Relaxed surfaces of BaCrF5 (P212121)

Miller indices refer to the conventional cell with roughly a = 4.9 Å, b = 5.7 Å, c = 14.0 Å. A slab's termination, or an adsorbate's site, needn't be the most stable one. Unless it was free, the lattice is the bulk crystal's, which may come from another functional.

A (110) slab (12 Ba, 12 Cr and 60 F atoms), relaxed in r2SCAN+rVV10:
84
Lattice="7.4524 0 0 0 13.8638 0 0 0 27.1334" pbc="T T F"
F 0.402 9.285 8.023
F 2.027 11.622 8.29
F 3.692 0.138 8.642
F 3.857 6.902 8.645
F 5.398 9.302 8.785
F 5.461 4.625 9.035
Cr 6.856 8.169 9.122
F 0.841 6.983 9.187
Ba 6.817 11.638 9.348
F 7.143 2.369 9.352
Ba 2.798 9.168 9.464
F 1.117 13.828 9.48
Cr 2.746 12.747 9.644
F 2.91 4.558 9.826
F 4.208 11.547 9.862
Cr 4.355 5.751 10.031
F 6.106 0.135 10.304
Ba 4.305 2.176 10.315
F 5.923 6.924 10.251
F 0.016 9.201 10.517
Ba 0.339 4.708 10.562
Cr 0.185 1.166 10.68
F 1.757 11.515 10.787
F 1.701 2.237 11.103
F 3.316 6.964 11.208
F 3.296 13.693 11.195
F 5.005 4.689 11.508
F 4.689 9.262 11.612
F 6.698 2.299 11.866
F 6.378 11.58 11.933
F 0.588 0 12.21
F 0.659 6.768 12.305
F 2.239 9.164 12.329
F 2.228 4.588 12.678
Cr 3.748 8.076 12.741
Ba 3.536 11.655 12.933
F 3.994 2.311 12.993
F 5.306 7.081 13.07
Ba 7.079 9.11 13.183
F 5.442 13.811 13.18
Cr 7.006 12.687 13.358
F 7.259 4.57 13.467
F 0.991 11.502 13.666
Cr 1.245 5.755 13.776
Ba 1.171 2.178 13.95
F 2.809 6.88 13.954
F 2.944 0.149 14.063
F 4.256 9.243 14.141
Ba 4.715 4.723 14.2
Cr 4.502 1.145 14.392
F 6.022 11.52 14.455
F 6.012 2.232 14.804
F 0.139 13.7 14.828
F 0.21 6.932 14.924
F 1.872 4.648 15.201
F 1.553 9.231 15.268
F 3.562 2.33 15.521
F 3.246 11.621 15.626
F 4.934 0.033 15.926
F 4.954 6.762 15.939
F 6.549 9.169 16.03
F 6.493 4.583 16.346
Cr 0.613 8.098 16.453
F 0.781 2.269 16.616
Ba 0.459 11.64 16.571
F 2.145 7.067 16.83
Ba 3.945 9.108 16.819
F 2.328 13.856 16.883
Cr 3.895 12.683 17.102
F 4.042 4.615 17.271
F 5.341 11.489 17.307
Cr 5.504 5.815 17.49
Ba 5.453 2.236 17.67
F 7.133 6.896 17.653
Ba 1.433 4.706 17.785
F 1.107 9.3 17.782
F 7.41 0.051 17.946
Cr 1.395 1.237 18.012
F 2.789 11.557 18.099
F 2.852 2.37 18.348
F 4.558 7.07 18.491
F 4.394 13.834 18.488
F 6.223 4.69 18.843
F 0.396 2.353 19.11

A (110) slab (20 Ba, 20 Cr and 100 F atoms), relaxed in r2SCAN+rVV10 with the first 56 atoms held:
140
Lattice="7.4524 0 0 0 13.8638 0 0 0 34.4914" pbc="T T F"
F 0.958 11.508 13.622
Cr 1.278 5.768 13.796
F 2.943 0.161 14.044
F 2.834 6.913 13.976
Ba 1.153 2.202 14.056
F 4.268 9.288 14.11
Ba 4.728 4.73 14.233
Cr 4.491 1.164 14.398
F 5.979 11.548 14.446
F 5.998 2.249 14.823
F 0.115 13.702 14.81
F 0.2 6.95 14.907
F 1.936 4.683 15.217
F 1.562 9.247 15.258
F 3.554 2.315 15.554
F 3.179 11.615 15.596
F 4.915 0.018 15.906
F 5.001 6.77 16.002
F 6.57 9.181 15.99
F 6.588 4.617 16.366
Cr 0.625 8.096 16.414
Ba 0.387 11.662 16.579
F 0.847 2.356 16.702
F 2.173 7.093 16.768
Ba 3.963 9.134 16.756
F 2.282 13.845 16.837
Cr 3.838 12.7 17.017
F 4.157 4.576 17.191
F 5.276 11.508 17.301
Cr 5.595 5.768 17.475
F 7.26 0.161 17.723
Ba 5.47 2.202 17.735
F 7.151 6.913 17.654
F 1.133 9.288 17.789
Ba 1.593 4.73 17.912
Cr 1.356 1.164 18.077
F 2.845 11.548 18.125
F 2.863 2.249 18.502
F 4.432 13.702 18.489
F 4.518 6.95 18.586
F 6.254 4.683 18.896
F 5.879 9.247 18.937
F 0.419 2.315 19.233
F 0.044 11.615 19.275
F 1.78 0.018 19.585
F 1.866 6.77 19.681
F 3.435 9.181 19.669
F 3.454 4.617 20.045
Cr 4.942 8.096 20.093
Ba 4.705 11.662 20.258
F 5.165 2.356 20.381
F 6.49 7.093 20.447
Ba 0.828 9.134 20.435
F 6.599 13.845 20.516
Cr 0.703 12.7 20.696
F 1.023 4.576 20.87
F 0.406 9.289 8.009
F 2.013 11.654 8.264
F 3.694 0.167 8.633
F 3.871 6.906 8.657
F 5.403 9.315 8.774
F 5.483 4.641 9.059
Cr 6.86 8.181 9.117
F 0.844 6.998 9.194
Ba 6.815 11.667 9.332
F 7.151 2.395 9.376
Ba 2.802 9.178 9.442
F 1.12 13.858 9.485
Cr 2.741 12.771 9.62
F 2.928 4.567 9.845
F 4.2 11.565 9.832
Cr 4.372 5.765 10.05
F 6.114 0.156 10.312
Ba 4.311 2.194 10.339
F 5.932 6.95 10.267
F 0.024 9.224 10.503
Ba 0.358 4.717 10.589
Cr 0.192 1.189 10.702
F 1.753 11.528 10.76
F 1.707 2.258 11.131
F 3.317 6.971 11.214
F 3.296 13.706 11.178
F 5.023 4.714 11.534
F 4.689 9.266 11.586
F 6.702 2.315 11.892
F 6.343 11.596 11.914
F 0.589 0.009 12.216
F 0.678 6.777 12.323
F 2.242 9.179 12.315
F 2.26 4.612 12.697
Cr 3.754 8.095 12.732
Ba 3.513 11.68 12.889
F 3.99 2.349 13.017
F 5.308 7.102 13.09
Ba 7.082 9.129 13.148
F 5.427 13.843 13.168
Cr 6.979 12.703 13.339
F 7.288 4.583 13.504
F 2.145 11.515 20.988
Cr 2.454 5.771 21.152
Ba 2.351 2.197 21.343
F 4.006 6.911 21.323
F 4.125 0.171 21.401
F 5.443 9.281 21.474
Ba 5.92 4.748 21.602
Cr 5.679 1.163 21.76
F 7.173 11.544 21.794
F 7.191 2.247 22.177
F 1.303 13.709 22.169
F 1.392 6.941 22.276
F 3.09 4.664 22.578
F 2.731 9.246 22.599
F 4.744 2.334 22.906
F 4.41 11.646 22.958
F 6.116 0.039 23.277
F 6.137 6.774 23.314
F 0.274 9.19 23.361
F 0.228 4.596 23.732
Cr 1.789 8.121 23.789
Ba 1.622 11.649 23.902
F 1.957 2.292 23.988
F 3.501 0.018 24.224
F 3.319 7.088 24.179
Ba 5.122 9.126 24.153
Cr 5.061 12.697 24.441
F 6.505 11.499 24.646
F 5.233 4.633 24.66
Cr 6.691 5.839 24.871
Ba 6.631 2.246 25.049
F 0.861 6.926 25.006
F 2.282 9.327 25.115
Ba 2.618 4.735 25.159
F 1.136 0.066 25.297
Cr 2.573 1.25 25.375
F 3.95 11.573 25.433
F 4.03 2.383 25.717
F 5.562 13.838 25.835
F 5.739 7.099 25.859
F 7.42 4.723 26.227
F 1.574 2.357 26.482
